Relaxed structures: amorphous Co84Nb16

A learned potential made each cell by melting and quenching, and DFT then relaxed it at 0 K.

A cell of the glass, with its volume free (Co84Nb16), relaxed in r2SCAN:
100
Lattice="10.6301 0 0 0 10.6301 0 0 0 10.6301" pbc="T T T"
Co 0.735 3.003 0.231
Nb 4.63 0.081 0.324
Co 5.894 8.292 0.301
Co 6.943 1.719 0.429
Co 1.911 10.019 0.535
Co 9.161 4.293 0.576
Nb 0.781 5.455 0.678
Co 7.223 5.914 0.688
Co 9.51 7.026 0.651
Co 3.546 8.417 0.939
Co 9.362 1.78 1.135
Nb 5.034 4.292 1.116
Co 7.141 10.114 1.281
Co 2.979 6.114 1.415
Co 1.123 7.921 1.406
Nb 9.785 9.734 1.444
Co 3.439 1.974 1.555
Co 1.185 1.224 1.789
Co 5.172 6.856 1.928
Co 7.608 7.779 2.115
Co 5.59 1.243 2.384
Nb 7.448 3.351 2.373
Co 10.53 3.354 2.471
Co 5.245 9.223 2.495
Nb 2.386 3.821 2.771
Nb 9.183 5.503 2.833
Co 3.244 10.528 2.771
Co 8.007 0.945 2.857
Co 6.529 5.521 3.2
Co 1.106 6.029 3.173
Co 4.881 3.292 3.264
Co 10.19 7.798 3.257
Nb 2.959 7.974 3.34
Co 1.013 9.763 3.271
Co 10.174 0.98 3.522
Co 8.424 9.325 3.643
Co 4.028 5.589 3.685
Co 1.695 1.59 4.137
Co 5.736 7.569 4.11
Co 6.425 10.372 4.091
Co 9.062 2.832 4.347
Co 8.005 7.009 4.477
Co 6.708 2.06 4.617
Co 0.454 4.015 4.721
Nb 4.298 1.323 4.787
Co 3.038 3.383 5.222
Co 8.118 4.779 5.222
Co 2.159 5.708 5.184
Co 1.254 7.982 5.226
Co 4.652 9.406 5.19
Co 2.509 10.06 5.245
Nb 5.699 4.295 5.293
Co 10.282 6.175 5.259
Co 8.586 0.334 5.37
Co 9.564 8.526 5.517
Co 0.259 10.478 5.537
Co 3.917 7.191 5.651
Co 7.131 8.761 5.719
Co 10.486 2.195 6.162
Co 6.216 6.494 6.343
Co 6.297 0.308 6.504
Co 2.102 1.436 6.615
Nb 7.925 2.325 6.723
Co 3.765 5.008 6.728
Co 1.464 4.072 6.903
Co 8.567 6.715 6.897
Co 5.227 2.619 7.031
Co 9.703 4.48 6.976
Co 2.801 8.685 7.135
Co 1.141 6.471 7.245
Co 5.436 8.699 7.275
Co 0.434 8.826 7.375
Co 7.2 4.584 7.615
Nb 4.145 0.324 7.83
Co 10.275 0.503 7.82
Nb 8.409 9.443 7.773
Co 4.073 6.865 7.979
Co 3.189 2.987 8.11
Co 0.88 2.445 8.49
Co 6.642 1.553 8.717
Co 5.064 4.614 8.697
Co 9.921 7.18 8.677
Co 1.809 10.316 8.681
Nb 6.638 6.993 8.821
Co 2.546 5.259 8.869
Co 0.283 4.768 8.988
Co 8.634 5.424 9.237
Co 6.37 9.942 9.17
Nb 9.062 2.721 9.264
Co 4.151 8.787 9.295
Nb 1.898 7.653 9.556
Co 10.426 9.2 9.71
Co 4.808 2.449 9.784
Co 8.541 0.277 9.904
Co 2.596 1.537 9.984
Co 6.903 3.88 10.028
Co 0.238 0.817 10.173
Co 4.489 6.406 10.248
Co 8.121 8.52 10.278
Co 2.935 3.876 10.56

A cell of the glass, with its volume free (Co84Nb16), relaxed in r2SCAN:
100
Lattice="10.6189 0 0 0 10.6189 0 0 0 10.6189" pbc="T T T"
Nb 0.481 10.288 0.125
Co 0.862 2.418 0.198
Co 2.767 0.489 0.554
Nb 7.323 7.147 0.556
Co 9.604 6.019 0.886
Co 1.221 7.659 0.867
Nb 1.291 4.929 0.971
Co 9.607 3.463 1.266
Co 2.859 2.679 1.445
Nb 5.505 3.429 1.395
Co 3.869 7.033 1.359
Co 5.415 8.792 1.482
Co 7.61 2.115 1.839
Co 9.174 8.959 1.835
Co 4.791 0.866 1.904
Co 3.632 4.865 1.921
Co 9.733 0.909 1.96
Co 7.085 10.482 2.008
Co 5.858 5.997 2.32
Co 7.889 4.659 2.355
Nb 3 9.335 2.445
Co 0.656 2.693 2.668
Co 2.247 1.042 2.948
Co 0.199 7.544 2.897
Co 8.704 6.674 3.013
Co 7.09 8.227 3.05
Co 0.463 9.894 3.02
Co 10.359 4.973 3.062
Co 2.339 6.54 3.095
Co 4.186 2.792 3.4
Co 8.96 2.772 3.603
Co 2.085 4.237 3.589
Co 5.545 9.83 3.688
Co 6.296 1.539 3.76
Co 4.609 7.604 3.826
Co 6.444 3.807 3.968
Nb 8.394 10.541 4.165
Co 4.073 0.697 4.445
Co 0.044 1.271 4.448
Co 1.966 8.418 4.416
Co 6.687 6.306 4.517
Nb 4.309 5.016 4.647
Co 0.273 3.608 5.001
Co 8.781 7.867 4.954
Co 1.894 0.03 5.106
Co 2.694 2.515 5.128
Nb 8.596 4.829 5.113
Nb 0.528 6.411 5.154
Co 6.559 8.582 5.349
Co 10.498 9.338 5.375
Co 7.786 2.301 5.616
Co 3.066 6.83 5.74
Co 4.078 9.132 5.656
Co 6.114 0.346 5.923
Co 5.199 2.52 5.871
Co 2.037 4.541 6.199
Co 6.209 4.604 6.403
Co 5.328 6.981 6.388
Co 9.669 0.712 6.489
Co 1.235 1.996 6.729
Co 1.922 8.714 6.719
Co 8.132 9.577 6.716
Co 3.431 0.599 6.76
Co 7.844 6.701 6.785
Co 9.724 3.033 6.95
Co 10.118 5.327 7.252
Co 3.536 2.906 7.507
Co 1.711 6.507 7.634
Nb 10.038 7.907 7.561
Co 0.981 10.488 7.696
Co 7.944 4.228 7.772
Nb 5.732 9.323 7.836
Nb 4.053 5.34 7.892
Nb 7.628 1.64 8.096
Co 3.641 7.9 8.067
Co 5.203 1.15 8.176
Nb 1.389 4.038 8.569
Co 6.415 6.054 8.573
Co 9.399 10.205 8.647
Co 10.447 1.71 8.718
Co 7.699 8.22 8.746
Co 5.653 3.49 8.836
Co 3.149 10.168 8.807
Co 2.18 1.596 8.987
Co 8.751 6.141 9.114
Co 1.377 8.451 9.132
Co 9.785 3.955 9.5
Co 0.397 6.254 9.555
Co 5.253 7.823 9.844
Co 2.824 6.385 9.924
Co 4.226 1.901 10.103
Co 3.385 3.97 10.1
Co 9.704 8.173 10.229
Co 6.487 1.615 10.438
Co 8.951 1.675 10.415
Nb 7.528 4.271 10.395
Nb 7.725 9.998 10.387
Co 5.035 10.296 10.362
Co 5.12 5.539 10.53
Co 3.184 8.766 10.604

A cell of the glass, with its volume free (Co84Nb16), relaxed in r2SCAN:
100
Lattice="10.6415 0 0 0 10.6415 0 0 0 10.6415" pbc="T T T"
Co 8.984 7.248 0.016
Co 10.454 3.795 0.127
Co 2.022 3.143 0.287
Co 5.418 1.767 0.389
Co 6.144 4.252 0.499
Co 4.333 10.272 0.489
Co 7.943 1.914 0.672
Co 1.991 5.569 0.726
Co 0.658 7.782 0.715
Co 7.375 8.785 0.722
Co 3.049 8.078 0.766
Nb 10.602 1.453 1.165
Co 5.347 8.004 1.267
Co 10.17 5.734 1.442
Nb 3.946 3.447 1.633
Co 6.367 0.042 1.668
Co 8.633 3.978 1.714
Co 4.276 6.014 1.701
Co 2.497 1.073 1.821
Nb 7.264 6.169 1.917
Co 8.602 10.549 2.142
Co 6.548 2.735 2.372
Nb 9.379 7.965 2.494
Nb 0.969 3.808 2.574
Nb 0.955 9.595 2.679
Co 4.706 1.168 2.873
Nb 1.907 6.891 2.94
Nb 3.929 9.366 2.861
Co 9.058 2.302 3.143
Co 5.648 4.766 3.197
Nb 6.744 8.9 3.482
Co 0.769 1.356 3.615
Co 3.283 4.928 3.631
Co 9.524 5.233 3.646
Co 4.734 7.022 3.7
Co 2.865 2.535 3.843
Co 7.047 1.097 3.908
Co 9.365 0.245 4.186
Co 2.823 0.311 4.412
Co 7.221 6.545 4.384
Co 5.225 2.785 4.561
Nb 7.54 3.874 4.624
Co 9.096 8.767 4.73
Co 10.518 3.056 4.855
Co 0.974 5.225 4.879
Co 5.249 0.025 4.983
Co 0.606 7.747 5.032
Co 2.745 8.593 5.007
Co 5.135 5.423 5.482
Co 2.941 6.399 5.545
Co 9.291 6.567 5.554
Co 5.195 8.251 5.589
Co 8.605 1.805 5.69
Co 3.238 3.912 5.695
Nb 0.604 10.3 5.688
Co 7.522 10.158 5.793
Co 1.702 1.947 5.853
Co 3.974 1.616 6.185
Co 9.549 4.483 6.285
Co 7.425 7.92 6.357
Co 6.423 1.547 6.497
Co 7.189 5.425 6.555
Co 3.576 10.02 6.576
Co 1.221 3.959 6.888
Co 5.366 3.543 7.05
Co 9.604 8.686 7.042
Co 10.313 2.047 7.143
Nb 0.901 6.451 7.257
Co 3.705 7.72 7.468
Co 5.826 9.656 7.525
Co 7.979 3.352 7.553
Co 3.631 5.292 7.605
Co 1.564 8.931 7.561
Co 8.173 0.432 7.867
Co 2.136 0.678 7.859
Co 2.973 2.835 7.935
Co 5.894 7.03 7.856
Nb 8.711 6.319 8.233
Co 10.505 10.606 8.227
Co 4.832 1.1 8.391
Co 10.174 4.057 8.504
Co 6.282 4.843 8.719
Co 7.753 8.691 8.787
Co 3.52 9.614 8.932
Co 1.909 4.617 9.129
Co 10.486 8.248 9.095
Co 6.672 2.432 9.175
Co 0.827 2.019 9.29
Co 9.127 2.004 9.34
Co 2.181 7.312 9.345
Co 4.447 3.446 9.519
Co 5.417 8.625 9.675
Co 6.709 0.067 9.774
Co 0.137 5.984 9.815
Nb 4.297 6.038 9.951
Co 3.173 1.381 10.06
Co 8.271 4.529 10.066
Co 6.778 6.684 10.124
Nb 1.577 10.003 10.372
Nb 9.297 10.064 10.425

A cell of the glass, with its volume free (Co84Nb16), relaxed in r2SCAN:
100
Lattice="10.6258 0 0 0 10.6258 0 0 0 10.6258" pbc="T T T"
Co 10.513 5.466 0.11
Co 7.826 5.113 0.155
Co 1.113 3.451 0.348
Co 1.905 9.334 0.289
Co 10.351 8.097 0.371
Co 1.983 1.165 0.513
Co 4.094 3.67 0.518
Nb 3.923 7.842 0.662
Co 6.841 3.05 0.832
Co 2.514 5.333 0.755
Co 8.483 9.546 0.826
Co 6.575 0.513 1.121
Co 5.313 5.513 1.204
Co 8.872 1.171 1.358
Co 4.537 1.629 1.522
Nb 6.853 7.595 1.673
Co 0.144 10.085 1.658
Co 9.344 3.82 1.877
Co 9.305 6.408 1.872
Co 5.242 9.542 1.938
Co 2.676 2.961 2.157
Nb 1.294 7.48 2.282
Co 0.776 4.838 2.401
Nb 2.937 10.268 2.432
Nb 0.485 1.958 2.477
Co 7.425 4.911 2.476
Co 5.357 3.529 2.887
Co 4.157 7.547 2.941
Co 9.393 8.583 2.941
Co 7.385 9.865 3.034
Nb 7.537 2.12 3.205
Nb 3.338 5.208 3.167
Co 9.389 0.489 3.558
Co 5.351 0.732 3.566
Co 5.764 6.051 3.671
Co 0.835 9.776 3.83
Co 7.952 6.895 3.938
Co 9.801 5.423 4.084
Nb 3.497 2.38 4.406
Co 9.612 3.121 4.36
Co 1.257 3.601 4.369
Co 2.469 8.179 4.509
Co 1.507 6.019 4.613
Nb 5.298 8.879 4.569
Co 7.474 4.488 4.741
Co 10.482 7.655 4.849
Co 2.965 10.547 4.823
Co 0.692 1.19 5.006
Co 7.152 0.198 5.194
Co 6.143 2.507 5.231
Co 4.938 4.453 5.189
Co 3.973 6.68 5.376
Co 9.655 9.929 5.416
Co 7.834 8.523 5.5
Co 8.956 1.554 5.848
Co 4.847 0.627 5.965
Co 6.341 6.533 5.962
Co 2.627 4.411 6.051
Co 1.275 9.418 6.145
Co 8.692 6.177 6.226
Co 0.206 5.232 6.444
Co 0.389 2.912 6.667
Co 8.741 3.764 6.711
Co 3.561 9.182 6.68
Nb 2.451 1.443 6.92
Co 6.544 4.289 6.939
Co 9.804 8.222 6.999
Co 6.027 9.476 7.004
Nb 2.122 6.909 7.132
Co 4.455 2.881 7.224
Co 4.371 5.293 7.301
Co 8.274 10.235 7.344
Co 0.068 0.32 7.388
Nb 6.719 1.59 7.505
Co 5.054 7.451 7.674
Co 7.593 7.829 7.857
Co 9.323 1.859 8.194
Co 4.52 0.31 8.265
Co 7.847 5.61 8.427
Nb 2.091 4.401 8.613
Co 10.169 6.572 8.62
Co 10.059 4.211 8.666
Nb 0.867 8.871 8.688
Co 2.222 0.167 8.986
Co 0.891 2.153 9.026
Co 3.555 8.669 8.979
Co 7.733 3.309 9.06
Co 9.057 9.286 9.204
Nb 5.531 4.332 9.295
Co 3.79 6.146 9.43
Co 3.356 2.249 9.46
Nb 6.326 9.473 9.663
Co 7.95 0.916 9.83
Co 5.642 1.769 9.819
Co 6.049 6.891 9.778
Co 1.632 6.961 10.031
Co 10.443 0.383 10.153
Co 8.355 7.281 10.188
Co 9.517 2.773 10.482
Co 4.078 10.517 10.575
